Relaxed crystal structures

Zr36B18PN18 (Pm), no spin, relaxed in r2SCAN:
{"group": "Pm", "cell": {"a": 10.125, "b": 9.635, "c": 10.901, "beta": 117.67}, "sites": [["Zr", "1a", 0.0727, 0, 0.1454], ["Zr", "1a", 0.3937, 0, 0.1343], ["Zr", "1a", 0.7286, 0, 0.1454], ["Zr", "2c", 0.0663, 0.3354, 0.1392], ["Zr", "2c", 0.3943, 0.3347, 0.1357], ["Zr", "2c", 0.7281, 0.3364, 0.1383], ["Zr", "1a", 0.2965, 0, 0.6051], ["Zr", "1a", 0.6276, 0, 0.5976], ["Zr", "1a", 0.9593, 0, 0.5993], ["Zr", "2c", 0.2946, 0.334, 0.601], ["Zr", "2c", 0.6272, 0.3341, 0.5976], ["Zr", "2c", 0.9592, 0.3335, 0.5989], ["Zr", "2c", 0.9141, 0.1651, 0.8464], ["Zr", "2c", 0.2429, 0.1728, 0.8416], ["Zr", "2c", 0.5917, 0.1708, 0.8445], ["Zr", "1b", 0.9157, 0.5, 0.8479], ["Zr", "1b", 0.2486, 0.5, 0.8445], ["Zr", "1b", 0.5876, 0.5, 0.8476], ["Zr", "2c", 0.6794, 0.1675, 0.3749], ["Zr", "2c", 0.0157, 0.1676, 0.3757], ["Zr", "2c", 0.3513, 0.1674, 0.3776], ["Zr", "1b", 0.683, 0.5, 0.3789], ["Zr", "1b", 0.0177, 0.5, 0.3797], ["Zr", "1b", 0.3506, 0.5, 0.3801], ["P", "1a", 0.4575, 0, 0.9264], ["B", "1a", 0.7374, 0, 0.8191], ["B", "1a", 0.8208, 0, 0.9837], ["B", "1a", 0.1318, 0, 0.9469], ["B", "2c", 0.4669, 0.3357, 0.9467], ["B", "2c", 0.8068, 0.3332, 0.9562], ["B", "2c", 0.1344, 0.334, 0.9492], ["B", "2c", 0.5134, 0.1761, 0.0407], ["B", "2c", 0.8588, 0.1695, 0.0605], ["B", "2c", 0.1775, 0.167, 0.0344], ["B", "1b", 0.509, 0.5, 0.0313], ["B", "1b", 0.8476, 0.5, 0.0389], ["B", "1b", 0.1771, 0.5, 0.0329], ["N", "1a", 0.1834, 0, 0.3773], ["N", "1a", 0.5087, 0, 0.3641], ["N", "1a", 0.8475, 0, 0.3737], ["N", "2c", 0.1809, 0.3329, 0.3728], ["N", "2c", 0.5119, 0.3348, 0.3699], ["N", "2c", 0.8464, 0.3332, 0.3713], ["N", "2c", 0.7993, 0.1688, 0.6065], ["N", "2c", 0.1311, 0.1668, 0.6091], ["N", "2c", 0.4631, 0.1694, 0.6074], ["N", "1b", 0.8, 0.5, 0.6112], ["N", "1b", 0.1318, 0.5, 0.6101], ["N", "1b", 0.4666, 0.5, 0.6113]]}

Zr36B18N18Cl (Cm), no spin, relaxed in r2SCAN:
{"group": "Cm", "cell": {"a": 19.452, "b": 10.069, "c": 9.688, "beta": 90.42}, "sites": [["Zr", "2a", 0.0727, 0, 0.0833], ["Zr", "2a", 0.0707, 0, 0.4177], ["Zr", "2a", 0.0722, 0, 0.7517], ["Zr", "4b", 0.0727, 0.332, 0.0786], ["Zr", "4b", 0.0745, 0.3353, 0.4151], ["Zr", "4b", 0.0719, 0.3373, 0.7526], ["Zr", "2a", 0.3018, 0, 0.0871], ["Zr", "2a", 0.2957, 0, 0.4188], ["Zr", "2a", 0.3042, 0, 0.7526], ["Zr", "4b", 0.3036, 0.333, 0.085], ["Zr", "4b", 0.3035, 0.3328, 0.4152], ["Zr", "4b", 0.3036, 0.3341, 0.7509], ["Zr", "2a", 0.9264, 0, 0.25], ["Zr", "2a", 0.9265, 0, 0.5835], ["Zr", "2a", 0.9262, 0, 0.9166], ["Zr", "4b", 0.9283, 0.3273, 0.2405], ["Zr", "4b", 0.923, 0.3216, 0.5953], ["Zr", "4b", 0.9246, 0.3299, 0.9238], ["Zr", "2a", 0.6928, 0, 0.2455], ["Zr", "2a", 0.6941, 0, 0.5831], ["Zr", "2a", 0.6953, 0, 0.9161], ["Zr", "4b", 0.6916, 0.3332, 0.2489], ["Zr", "4b", 0.6913, 0.3331, 0.5853], ["Zr", "4b", 0.6937, 0.3329, 0.9164], ["Cl", "2a", 0.4205, 0, 0.4183], ["B", "2a", 0.4813, 0, 0.0857], ["B", "2a", 0.581, 0, 0.5756], ["B", "2a", 0.4633, 0, 0.7678], ["B", "4b", 0.4805, 0.3355, 0.0831], ["B", "4b", 0.4783, 0.3296, 0.4172], ["B", "4b", 0.4798, 0.3345, 0.7518], ["B", "2a", 0.5355, 0, 0.2369], ["B", "2a", 0.5051, 0, 0.6213], ["B", "2a", 0.5161, 0, 0.92], ["B", "4b", 0.5222, 0.3353, 0.2494], ["B", "4b", 0.5223, 0.3333, 0.5848], ["B", "4b", 0.5202, 0.3348, 0.9169], ["N", "2a", 0.1888, 0, 0.082], ["N", "2a", 0.1839, 0, 0.4168], ["N", "2a", 0.1888, 0, 0.7514], ["N", "4b", 0.1894, 0.3326, 0.0825], ["N", "4b", 0.1898, 0.333, 0.4143], ["N", "4b", 0.1901, 0.3312, 0.7514], ["N", "2a", 0.8089, 0, 0.2508], ["N", "2a", 0.8116, 0, 0.5845], ["N", "2a", 0.8095, 0, 0.9178], ["N", "4b", 0.8075, 0.3334, 0.2516], ["N", "4b", 0.8057, 0.3329, 0.5853], ["N", "4b", 0.8078, 0.3334, 0.9183]]}
